Relaxed surfaces of PtSi2P2 (C2/c)

Miller indices refer to the conventional cell with roughly a = 5.3 Å, b = 10.9 Å, c = 11.6 Å, beta = 91.2°. A slab's termination, or an adsorbate's site, needn't be the most stable one. Unless it was free, the lattice is the bulk crystal's, which may come from another functional.

A (001) slab (8 P, 4 Pt and 8 Si atoms), relaxed in r2SCAN with the first 10 atoms held:
20
Lattice="5.3754 0 0 2.6877 5.4408 0 0 0 24.0101" pbc="T T F"
Si 4.946 4.45 9.942
P 4.861 1.091 10.204
Pt 6.541 2.72 10.496
P 2.846 4.35 10.788
Si 2.762 0.99 11.05
Si 6.243 2.472 12.96
P 3.463 4.529 12.965
Pt 2.465 0.746 13.421
Si 4.063 2.472 13.882
P 6.843 4.529 13.877
P 0.988 0.978 6.998
Si 3.756 3.061 7.439
Pt 5.313 4.756 7.658
P 4.407 0.922 7.939
Si 1.496 2.952 7.961
Si 1.965 1.071 15.931
P 7.407 4.42 16.042
Pt 3.677 2.709 16.216
Si 5.216 4.399 16.597
P 5.241 1.026 16.756

A (131) slab (32 P, 16 Pt and 32 Si atoms), relaxed in r2SCAN:
80
Lattice="9.7271 0 0 4.6033 12.1058 0 0 0 24.2777" pbc="T T F"
P 6.703 8.408 7.132
P 4.579 11.23 7.125
P 5.814 5.197 7.244
Si 2.377 5.478 7.309
P 1.243 2.278 7.359
Si 7.637 2.357 7.482
Si 10.294 8.409 7.694
Pt 8.028 4.673 7.833
Si 8.097 11.56 7.806
Si 4.044 4.051 8.003
P 5.138 7.151 8.023
Pt 12.479 7.655 7.99
Pt 10.264 10.739 7.993
Si 5.771 1.089 8.1
Pt 3.455 1.761 8.062
P 10.352 4.252 8.088
Si 12.598 10.101 8.114
Si 8.348 7.116 8.207
P 9.379 1.056 8.286
P 6.253 10.248 8.357
Si 7.649 4.482 10.145
Si 5.722 7.396 10.243
P 12.017 7.441 10.202
P 9.825 10.288 10.18
Si 3.14 1.298 10.286
P 6.479 1.307 10.32
P 10.973 4.227 10.331
Si 13.27 10.548 10.304
Pt 3.545 3.724 10.627
Pt 8.005 6.792 10.64
Pt 8.805 0.814 10.69
Pt 5.822 9.838 10.671
P 5.85 3.346 11.022
P 10.347 6.269 10.975
Si 1.307 0.144 11.119
Si 8.109 9.163 11.064
Si 3.954 6.15 11.235
P 4.879 0.119 11.304
Si 9.195 3.11 11.253
P 11.611 9.383 11.351
P 5.313 9.428 12.927
Si 8.366 0.555 13.043
Si 3.126 3.595 13.025
P 7.442 6.586 12.974
Si 11.014 6.561 13.158
Si 8.815 9.648 13.214
P 1.974 0.436 13.302
P 6.47 3.36 13.256
Pt 3.516 5.891 13.587
Pt 11.102 8.973 13.607
Pt 8.918 12.019 13.638
Pt 8.776 2.981 13.651
P 1.348 2.478 13.947
P 5.842 5.398 13.958
Si 9.181 5.407 13.992
Si 3.654 8.263 13.974
Si 11.202 11.415 14.035
Si 4.672 2.224 14.133
P 7.099 8.523 14.098
P 4.907 11.37 14.075
P 10.671 8.563 15.92
P 2.941 5.649 15.992
Si 8.576 11.695 16.071
P 1.969 2.454 16.19
Pt 8.865 4.944 16.215
Si 6.549 5.616 16.178
Si 4.326 8.71 16.164
Si 8.276 2.655 16.274
Pt 6.66 8.072 16.284
Pt 4.445 11.156 16.288
P 11.786 11.66 16.255
Pt 4.293 2.032 16.445
Si 8.827 7.251 16.472
Si 6.63 10.402 16.583
Si 4.683 4.348 16.796
P 11.078 4.428 16.919
Si 9.943 1.227 16.969
P 6.507 1.508 17.033
P 10.221 10.403 17.145
P 12.345 7.581 17.152

A (010) slab (16 P, 8 Pt and 16 Si atoms), relaxed in r2SCAN:
40
Lattice="5.3754 0 0 0.1779 11.7005 0 0 0 23.6096" pbc="T T F"
P 1.723 2.493 7.169
P 3.742 3.357 7.169
Si 5.011 6.516 7.404
Pt 0.133 8.775 7.39
Si 0.631 11.035 7.404
P 2.349 0.438 7.547
P 3.116 5.412 7.547
Si 1.75 8.324 8.966
Si 3.892 9.226 8.966
Pt 1.406 5.861 9.085
Pt 4.237 11.69 9.085
Si 4.329 2.476 9.215
Si 1.136 3.374 9.215
P 5.126 6.156 10.738
P 0.516 11.395 10.738
Si 2.444 0.554 10.797
Si 3.02 5.296 10.797
Pt 2.732 2.925 10.962
P 4.509 8.331 11.019
P 1.133 9.22 11.019
P 4.42 2.481 12.591
P 1.044 3.369 12.591
Pt 2.821 8.775 12.648
Si 2.533 6.404 12.813
Si 3.109 11.147 12.813
P 5.037 0.306 12.871
P 0.427 5.545 12.871
Si 4.417 8.327 14.395
Si 1.225 9.224 14.395
Pt 1.317 0.01 14.525
Pt 4.148 5.84 14.525
Si 1.662 2.474 14.644
Si 3.803 3.376 14.644
P 2.438 6.289 16.063
P 3.204 11.262 16.063
Si 4.922 0.666 16.206
Pt 0.044 2.925 16.219
Si 0.542 5.185 16.206
P 1.811 8.343 16.44
P 3.831 9.207 16.44
